Relaxed structures from a DFT study of Ni(CO) adsorbed on Si-terminated NiSi2(111)

They can include metastable forms and reference structures, such as a clean host or a free molecule. Learned potentials proposed many of the starting structures, and made any amorphous part.

A slab (CNi37OSi72), relaxed in rev-vdW-DF2 with the first 54 atoms held:
111
Lattice="11.5344 0 0 -5.7672 9.9891 0 0 0 27.5" pbc="T T F"
Si 0 2.22 6
Si 3.845 2.22 6
Si 7.69 2.22 6
Si -1.922 5.55 6
Si 1.922 5.55 6
Si 5.767 5.55 6
Si -3.845 8.879 6
Si 0 8.879 6
Si 3.845 8.879 6
Ni 1.922 1.11 6.785
Ni 5.767 1.11 6.785
Ni 9.612 1.11 6.785
Ni 0 4.44 6.785
Ni 3.845 4.44 6.785
Ni 7.69 4.44 6.785
Ni -1.922 7.769 6.785
Ni 1.922 7.769 6.785
Ni 5.767 7.769 6.785
Si 0 0 7.57
Si 3.845 0 7.57
Si 7.69 0 7.57
Si -1.922 3.33 7.57
Si 1.922 3.33 7.57
Si 5.767 3.33 7.57
Si -3.845 6.659 7.57
Si 0 6.659 7.57
Si 3.845 6.659 7.57
Si 1.922 1.11 9.139
Si 5.767 1.11 9.139
Si 9.612 1.11 9.139
Si 0 4.44 9.139
Si 3.845 4.44 9.139
Si 7.69 4.44 9.139
Si -1.922 7.769 9.139
Si 1.922 7.769 9.139
Si 5.767 7.769 9.139
Ni 0 0 9.924
Ni 3.845 0 9.924
Ni 7.69 0 9.924
Ni -1.922 3.33 9.924
Ni 1.922 3.33 9.924
Ni 5.767 3.33 9.924
Ni -3.845 6.659 9.924
Ni 0 6.659 9.924
Ni 3.845 6.659 9.924
Si 0 2.22 10.709
Si 3.845 2.22 10.709
Si 7.69 2.22 10.709
Si -1.922 5.55 10.709
Si 1.922 5.55 10.709
Si 5.767 5.55 10.709
Si -3.845 8.879 10.709
Si 0 8.879 10.709
Si 3.845 8.879 10.709
Si -1.892 3.308 12.272
Si 1.955 3.3 12.265
Si 5.805 3.308 12.272
Si -3.811 6.645 12.279
Si 0.023 6.646 12.265
Si 3.887 6.646 12.265
Si -5.728 9.966 12.279
Si -1.893 9.967 12.279
Si 1.957 9.974 12.272
Ni 1.955 5.53 13.012
Ni 0.04 2.199 13.066
Ni 3.878 2.2 13.065
Ni 7.726 2.199 13.069
Ni -1.885 5.529 13.067
Ni 5.801 5.531 13.065
Ni -3.806 8.857 13.099
Ni 0.036 8.857 13.067
Ni 3.883 8.855 13.066
Si 9.65 1.088 13.85
Si 0.035 4.415 13.841
Si 3.885 4.416 13.836
Si 1.962 7.751 13.841
Si 1.962 1.091 13.882
Si 5.806 1.089 13.851
Si 7.727 4.417 13.851
Si -1.878 7.744 13.883
Si 5.803 7.745 13.882
Si 1.977 5.518 15.292
Si 3.898 2.185 15.448
Si 5.824 5.521 15.448
Si 0.06 2.188 15.45
Si 7.747 2.187 15.456
Si -1.865 5.521 15.451
Si -3.788 8.847 15.485
Si 0.054 8.844 15.45
Si 3.903 8.844 15.45
Ni 0.075 4.418 16.14
Ni 3.886 4.416 16.133
Ni 1.979 7.716 16.14
Ni 1.98 1.078 16.205
Ni 5.823 1.076 16.155
Ni 9.671 1.076 16.152
Ni 7.747 4.409 16.155
Ni -1.865 7.737 16.203
Ni 5.824 7.736 16.204
Si -1.863 3.3 16.896
Si 1.98 3.266 16.922
Si 5.819 3.3 16.891
Si -3.788 6.615 16.917
Si 0.029 6.643 16.927
Si 3.929 6.641 16.922
Si -5.72 9.962 16.914
Si -1.855 9.963 16.917
Si 1.979 9.953 16.896
Ni 1.982 5.516 17.623
C 1.991 5.513 19.408
O 2.002 5.509 20.557

A slab (CNi37OSi72), relaxed in rev-vdW-DF2 with the first 54 atoms held:
111
Lattice="11.5344 0 0 -5.7672 9.9891 0 0 0 27.5" pbc="T T F"
Si 0 2.22 6
Si 3.845 2.22 6
Si 7.69 2.22 6
Si -1.922 5.55 6
Si 1.922 5.55 6
Si 5.767 5.55 6
Si -3.845 8.879 6
Si 0 8.879 6
Si 3.845 8.879 6
Ni 1.922 1.11 6.785
Ni 5.767 1.11 6.785
Ni 9.612 1.11 6.785
Ni 0 4.44 6.785
Ni 3.845 4.44 6.785
Ni 7.69 4.44 6.785
Ni -1.922 7.769 6.785
Ni 1.922 7.769 6.785
Ni 5.767 7.769 6.785
Si 0 0 7.57
Si 3.845 0 7.57
Si 7.69 0 7.57
Si -1.922 3.33 7.57
Si 1.922 3.33 7.57
Si 5.767 3.33 7.57
Si -3.845 6.659 7.57
Si 0 6.659 7.57
Si 3.845 6.659 7.57
Si 1.922 1.11 9.139
Si 5.767 1.11 9.139
Si 9.612 1.11 9.139
Si 0 4.44 9.139
Si 3.845 4.44 9.139
Si 7.69 4.44 9.139
Si -1.922 7.769 9.139
Si 1.922 7.769 9.139
Si 5.767 7.769 9.139
Ni 0 0 9.924
Ni 3.845 0 9.924
Ni 7.69 0 9.924
Ni -1.922 3.33 9.924
Ni 1.922 3.33 9.924
Ni 5.767 3.33 9.924
Ni -3.845 6.659 9.924
Ni 0 6.659 9.924
Ni 3.845 6.659 9.924
Si 0 2.22 10.709
Si 3.845 2.22 10.709
Si 7.69 2.22 10.709
Si -1.922 5.55 10.709
Si 1.922 5.55 10.709
Si 5.767 5.55 10.709
Si -3.845 8.879 10.709
Si 0 8.879 10.709
Si 3.845 8.879 10.709
Si -1.88 3.316 12.265
Si 1.956 3.315 12.279
Si 5.79 3.317 12.265
Si -3.811 6.645 12.272
Si 0.039 6.637 12.279
Si 3.874 6.638 12.279
Si -5.73 9.967 12.272
Si -1.893 9.967 12.272
Si 1.955 9.959 12.265
Ni 7.722 2.201 13.012
Ni 0.034 2.201 13.065
Ni 3.882 2.2 13.067
Ni -1.885 5.526 13.066
Ni 1.961 5.528 13.098
Ni 5.803 5.528 13.067
Ni -3.809 8.858 13.069
Ni 0.04 8.859 13.066
Ni 3.878 8.859 13.065
Si 5.803 1.085 13.841
Si 9.652 1.087 13.836
Si 7.729 4.421 13.841
Si -1.884 7.747 13.85
Si 1.96 1.087 13.851
Si 0.036 4.415 13.882
Si 3.889 4.414 13.883
Si 5.806 7.748 13.851
Si 1.962 7.751 13.882
Si 7.744 2.188 15.292
Si 0.057 2.191 15.448
Si 3.898 8.845 15.448
Si 3.902 2.191 15.45
Si -1.865 5.514 15.45
Si 1.979 5.518 15.485
Si 5.821 5.514 15.45
Si -3.788 8.846 15.456
Si 0.06 8.847 15.45
Ni 5.841 1.088 16.14
Ni 9.653 1.087 16.133
Ni 7.746 4.386 16.14
Ni 1.979 1.079 16.155
Ni 0.056 4.407 16.204
Ni 3.901 4.407 16.203
Ni -1.864 7.736 16.152
Ni 1.979 7.738 16.205
Ni 5.822 7.736 16.155
Si -1.838 3.312 16.922
Si 1.979 3.285 16.917
Si 5.796 3.313 16.925
Si -3.789 6.623 16.896
Si 0.047 6.633 16.914
Si 3.912 6.633 16.917
Si 1.98 9.926 16.923
Si -5.716 9.959 16.891
Si -1.863 9.959 16.895
Ni 7.748 2.187 17.623
C 7.751 2.196 19.408
O 7.755 2.205 20.557

A slab (CNi37OSi72), relaxed in rev-vdW-DF2 with the first 54 atoms held:
111
Lattice="11.5344 0 0 -5.7672 9.9891 0 0 0 27.5" pbc="T T F"
Si 0 2.22 6
Si 3.845 2.22 6
Si 7.69 2.22 6
Si -1.922 5.55 6
Si 1.922 5.55 6
Si 5.767 5.55 6
Si -3.845 8.879 6
Si 0 8.879 6
Si 3.845 8.879 6
Ni 1.922 1.11 6.785
Ni 5.767 1.11 6.785
Ni 9.612 1.11 6.785
Ni 0 4.44 6.785
Ni 3.845 4.44 6.785
Ni 7.69 4.44 6.785
Ni -1.922 7.769 6.785
Ni 1.922 7.769 6.785
Ni 5.767 7.769 6.785
Si 0 0 7.57
Si 3.845 0 7.57
Si 7.69 0 7.57
Si -1.922 3.33 7.57
Si 1.922 3.33 7.57
Si 5.767 3.33 7.57
Si -3.845 6.659 7.57
Si 0 6.659 7.57
Si 3.845 6.659 7.57
Si 1.922 1.11 9.139
Si 5.767 1.11 9.139
Si 9.612 1.11 9.139
Si 0 4.44 9.139
Si 3.845 4.44 9.139
Si 7.69 4.44 9.139
Si -1.922 7.769 9.139
Si 1.922 7.769 9.139
Si 5.767 7.769 9.139
Ni 0 0 9.924
Ni 3.845 0 9.924
Ni 7.69 0 9.924
Ni -1.922 3.33 9.924
Ni 1.922 3.33 9.924
Ni 5.767 3.33 9.924
Ni -3.845 6.659 9.924
Ni 0 6.659 9.924
Ni 3.845 6.659 9.924
Si 0 2.22 10.709
Si 3.845 2.22 10.709
Si 7.69 2.22 10.709
Si -1.922 5.55 10.709
Si 1.922 5.55 10.709
Si 5.767 5.55 10.709
Si -3.845 8.879 10.709
Si 0 8.879 10.709
Si 3.845 8.879 10.709
Si -1.893 3.319 12.275
Si 1.965 3.32 12.267
Si 5.786 3.319 12.267
Si -3.812 6.642 12.286
Si 0.028 6.643 12.286
Si 3.875 6.628 12.267
Si -5.729 9.967 12.275
Si -1.892 9.969 12.286
Si 1.947 9.969 12.275
Ni 0.06 2.217 13.029
Ni 7.694 2.217 13.031
Ni 3.878 8.829 13.029
Ni 3.877 2.199 13.073
Ni -1.891 5.523 13.075
Ni 1.952 5.532 13.073
Ni 5.802 5.532 13.073
Ni -3.816 8.863 13.074
Ni 0.039 8.865 13.075
Si 9.645 1.091 13.71
Si 1.957 1.091 13.878
Si 5.801 1.093 13.88
Si 0.036 4.418 13.879
Si 3.879 4.42 13.868
Si 7.721 4.418 13.88
Si -1.887 7.749 13.876
Si 1.959 7.749 13.879
Si 5.8 7.749 13.878
Si 0.064 2.196 15.416
Si 7.729 2.197 15.418
Si 3.898 8.835 15.416
Si 3.896 2.178 15.464
Si -1.869 5.505 15.482
Si 1.965 5.525 15.464
Si 5.829 5.526 15.464
Si -3.803 8.855 15.481
Si 0.065 8.855 15.482
Ni 9.663 1.081 15.9
Ni 1.96 1.074 16.193
Ni 5.833 1.075 16.194
Ni 0.041 4.398 16.193
Ni 3.897 4.41 16.168
Ni 7.753 4.4 16.194
Ni -1.869 7.739 16.169
Ni 1.979 7.754 16.193
Ni 5.817 7.754 16.192
Si 1.963 3.295 16.902
Si 5.826 3.296 16.902
Si -3.797 6.63 16.905
Si 0.053 6.629 16.907
Si 3.895 6.642 16.902
Si -1.873 9.962 16.906
Si 7.851 0.038 17.014
Si 11.472 0.036 17.014
Si 9.659 3.171 17.015
Ni 9.663 1.079 18.231
C 9.662 1.074 19.997
O 9.658 1.071 21.148
